Relaxed structures: I41md TaAs(103) on Fm-3m CdF2(111)

3 cells of TaAs(103) on 6 of CdF2(111), with [31-1] along [10-1]; the film is strained by −1.5% and −5.0% in the plane and +2.3% along its normal. The learned potential PET-MAD placed the film on the substrate, for up to three pairs of terminations. DFT then relaxed up to 6 Å on each side of the interface, with the rest of the substrate held and the rest of the film rigid, and the same atoms of each slab alone.

The interface (30 As, 36 Cd, 72 F and 30 Ta atoms), relaxed in r2SCAN+rVV10:
168
Lattice="-7.6063 0 0 1.9016 -9.8809 0 0 0 44.8" pbc="T T F"
F -5.703 -9.877 6.863
F -1.9 -9.877 6.863
F -3.802 -6.583 6.863
F 0.002 -6.583 6.863
F -5.703 -3.29 6.863
F -1.9 -3.29 6.863
Cd -3.8 -8.781 7.641
Cd 0.004 -8.781 7.641
Cd -5.701 -5.487 7.641
Cd -1.898 -5.487 7.641
Cd -3.799 -2.193 7.641
Cd 0.004 -2.193 7.641
F -5.703 -7.684 8.437
F -1.899 -7.684 8.437
F -3.801 -4.39 8.437
F 0.002 -4.39 8.437
F -5.703 -1.096 8.437
F -1.899 -1.096 8.437
F -3.802 -8.782 9.98
F 0.001 -8.782 9.98
F -5.704 -5.488 9.98
F -1.901 -5.488 9.98
F -3.802 -2.195 9.98
F 0.001 -2.195 9.98
Cd -5.704 -7.685 10.743
Cd -1.901 -7.685 10.743
Cd -3.803 -4.391 10.743
Cd 0.001 -4.391 10.743
Cd -5.704 -1.098 10.743
Cd -1.901 -1.098 10.743
F -3.804 -6.588 11.526
F 0 -6.588 11.526
F -5.705 -3.294 11.526
F -1.902 -3.294 11.526
F -3.804 0 11.526
F 0 0 11.526
F -5.705 -7.685 13.065
F -1.902 -7.685 13.065
F -3.803 -4.391 13.065
F 0 -4.391 13.065
F -5.705 -1.098 13.065
F -1.902 -1.098 13.065
Cd -3.803 -6.587 13.841
Cd 0 -6.587 13.841
Cd -5.705 -3.294 13.841
Cd -1.902 -3.294 13.841
Cd -3.803 0 13.841
Cd 0 0 13.841
F -3.803 -8.783 14.617
F 0 -8.783 14.617
F -5.705 -5.489 14.617
F -1.902 -5.489 14.617
F -3.803 -2.196 14.617
F 0 -2.196 14.617
F -3.803 -6.587 16.17
F 0 -6.587 16.17
F -5.705 -3.294 16.17
F -1.902 -3.294 16.17
F -3.803 0 16.17
F 0 0 16.17
Cd -3.803 -8.783 16.946
Cd 0 -8.783 16.946
Cd -5.705 -5.489 16.946
Cd -1.902 -5.489 16.946
Cd -3.803 -2.196 16.946
Cd 0 -2.196 16.946
F -5.705 -7.685 17.723
F -1.902 -7.685 17.723
F -3.803 -4.391 17.723
F 0 -4.391 17.723
F -5.705 -1.098 17.723
F -1.902 -1.098 17.723
F -1.902 -5.456 19.219
F -3.782 -8.791 19.263
F 0.016 -8.759 19.271
F -5.715 -5.534 19.323
F -3.752 -2.179 19.298
F -0.046 -2.181 19.307
Cd -5.69 -7.661 20.023
Cd -1.872 -7.705 20.006
Cd -5.689 -1.085 20.009
Cd -3.796 -4.428 20.069
Cd -0.032 -4.388 20.073
Cd -1.876 -1.105 20.115
F -5.706 -3.291 20.713
F -5.71 -9.775 20.831
F -1.83 -9.855 20.878
F -3.604 -6.634 20.883
F -0.208 -6.526 20.933
F -1.949 -3.387 20.935
F -5.705 -7.313 22.223
F -5.768 -1.101 22.237
F -4.037 -4.455 22.405
F 0.141 -4.279 22.454
F -1.582 -1.307 22.472
F -0.237 -8.635 22.873
Cd -5.675 -9.636 23.106
Cd -5.696 -3.127 23.091
F -3.397 -8.641 23.201
Cd -3.689 -0.21 23.179
Cd -3.946 -6.52 23.273
Cd 0.067 -6.473 23.25
Cd -1.907 -3.419 23.273
F -1.998 -5.678 23.432
F -3.774 -2.259 23.837
F -5.345 -7.816 24.64
F -5.743 -4.918 24.557
F -6.562 -1.431 24.568
As -0.734 -3.422 25.77
As -1.36 -0.091 25.783
As -0.118 -6.686 25.889
As -3.138 -7.293 26.614
Ta -6.215 -4.679 26.596
As -3.777 -3.968 26.625
Ta -6.874 -1.393 26.6
As -4.415 -0.709 26.619
Ta -5.608 -7.966 26.655
Ta -1.048 -8.599 27.384
Ta -1.7 -5.276 27.398
Ta -2.298 -1.987 27.372
As -6.228 -2.932 28.548
As -4.951 -9.527 28.563
As -5.59 -6.215 28.566
Ta -3.505 -7.491 29.228
Ta -4.144 -4.194 29.229
Ta -4.772 -0.908 29.229
As -1.046 -6.872 29.323
As -1.684 -3.566 29.324
As -2.311 -0.285 29.32
Ta 1.049 -8.142 29.999
Ta 0.407 -4.845 30.003
Ta -0.22 -1.555 30.005
As -2.804 -9.053 31.213
As -3.438 -5.759 31.213
As -4.072 -2.466 31.213
As 1.74 -9.703 31.948
Ta -1.359 -7.03 31.902
As 1.107 -6.409 31.948
Ta -1.993 -3.736 31.902
As 0.473 -3.116 31.948
Ta -2.627 -0.443 31.902
Ta -4.423 -7.681 32.636
Ta -5.057 -4.388 32.636
Ta -5.691 -1.094 32.636
As -0.694 -8.584 33.9
As -1.328 -5.291 33.9
As -1.962 -1.997 33.9
Ta 1.466 -9.84 34.522
As -3.619 -9.225 34.531
Ta 0.832 -6.546 34.522
As -4.252 -5.932 34.531
Ta 0.198 -3.252 34.522
As -4.886 -2.638 34.531
Ta -2.172 -7.19 35.613
Ta -2.806 -3.897 35.613
Ta -3.44 -0.603 35.613
As -5.961 -8.079 36.436
As -6.595 -4.786 36.436
As -7.229 -1.492 36.436
Ta -3.896 -9.366 36.994
Ta -4.529 -6.073 36.994
Ta -5.163 -2.779 36.994
Ta -0.202 -6.746 37.431
Ta -0.836 -3.453 37.431
Ta -1.47 -0.159 37.431
As -1.697 -8.741 37.921
As -2.331 -5.447 37.921
As -2.965 -2.153 37.921

The strained slab of I41md TaAs(103) alone (30 As and 30 Ta atoms), relaxed in r2SCAN+rVV10:
60
Lattice="-7.6063 0 0 1.9016 -9.8809 0 0 0 25.6" pbc="T T F"
As 0.041 -6.624 6.667
As -0.593 -3.33 6.667
As -1.227 -0.037 6.667
As -3.178 -7.3 7.439
As -3.812 -4.006 7.438
As -4.446 -0.713 7.439
Ta -5.643 -7.939 7.68
Ta -6.276 -4.645 7.68
Ta -6.91 -1.351 7.68
Ta -1.038 -8.568 8.195
Ta -1.672 -5.274 8.195
Ta -2.305 -1.981 8.195
As -4.848 -9.475 9.519
As -5.482 -6.181 9.518
As -6.115 -2.888 9.518
Ta -3.401 -7.453 10.105
As -0.966 -6.835 10.148
Ta -4.035 -4.16 10.105
As -1.599 -3.542 10.148
Ta -4.669 -0.866 10.105
As -2.233 -0.248 10.148
Ta 1.111 -8.107 10.877
Ta 0.478 -4.813 10.877
Ta -0.156 -1.52 10.877
As -2.71 -9.013 12.077
As -3.344 -5.72 12.077
As -3.978 -2.426 12.077
As 1.835 -9.663 12.812
Ta -1.265 -6.99 12.766
As 1.201 -6.37 12.812
Ta -1.899 -3.697 12.766
As 0.567 -3.076 12.812
Ta -2.533 -0.403 12.766
Ta -4.329 -7.642 13.5
Ta -4.963 -4.348 13.5
Ta -5.597 -1.054 13.5
As -0.6 -8.545 14.764
As -1.234 -5.251 14.764
As -1.868 -1.958 14.764
Ta 1.56 -9.8 15.386
As -3.524 -9.186 15.395
Ta 0.926 -6.506 15.386
As -4.158 -5.892 15.395
Ta 0.292 -3.213 15.386
As -4.792 -2.598 15.395
Ta -2.078 -7.151 16.477
Ta -2.712 -3.857 16.477
Ta -3.345 -0.563 16.477
As -5.867 -8.04 17.3
As -6.5 -4.746 17.3
As -7.134 -1.452 17.3
Ta -3.801 -9.327 17.858
Ta -4.435 -6.033 17.858
Ta -5.069 -2.74 17.858
Ta -0.108 -6.707 18.296
Ta -0.742 -3.413 18.296
Ta -1.376 -0.119 18.296
As -1.603 -8.701 18.785
As -2.237 -5.407 18.785
As -2.871 -2.114 18.785
